Relaxed structures from a DFT study of the gas-phase reaction Ru(cyclo[CHCHCHCHN])(EtCp) + Si(NH2)4 → Ru(NHSi(NH2)3)(EtCp) + cyclo[CHCHCHCHNH]; second reactant: a molecular model of an amino group, surface modeled: silicon nitride

They can include metastable forms and fragments. Learned potentials proposed many of the starting structures.

The reactants' complex (11 C, 21 H, 5 N, 1 Ru and 1 Si atoms, singlet), relaxed in ωB97X-D3(BJ):
39
pbc="F F F"
Ru 0.243 -1.518 0.905
C -2.337 1.079 1.688
H -2.457 0.372 0.854
H -1.815 1.962 1.29
H -3.335 1.401 2.025
C -1.557 0.438 2.834
H -1.441 1.166 3.657
H -2.127 -0.408 3.253
C -0.191 -0.06 2.443
C 0.493 -1.181 3.018
H 0.094 -1.836 3.792
C 1.78 -1.297 2.401
H 2.536 -2.047 2.628
C 1.904 -0.235 1.448
H 2.777 -0.034 0.827
C 0.689 0.521 1.469
H 0.45 1.362 0.818
C 0.47 -3.319 -0.325
H 1.342 -3.971 -0.332
C -0.697 -3.445 0.487
H -0.906 -4.214 1.229
C -1.556 -2.373 0.103
H -2.557 -2.148 0.468
N -0.979 -1.61 -0.891
C 0.252 -2.178 -1.152
H 0.894 -1.757 -1.924
N 0.636 1.931 -4.266
H 0.128 2.636 -4.778
H 0.614 1.044 -4.745
Si 0.612 1.952 -2.543
N 0.86 3.621 -2.198
H 1.544 4.148 -2.717
H 0.771 3.956 -1.252
N -0.753 1.541 -1.592
H -1.571 2.129 -1.616
H -0.99 0.568 -1.43
N 1.754 0.731 -2.129
H 2.669 0.727 -2.55
H 1.76 0.345 -1.198
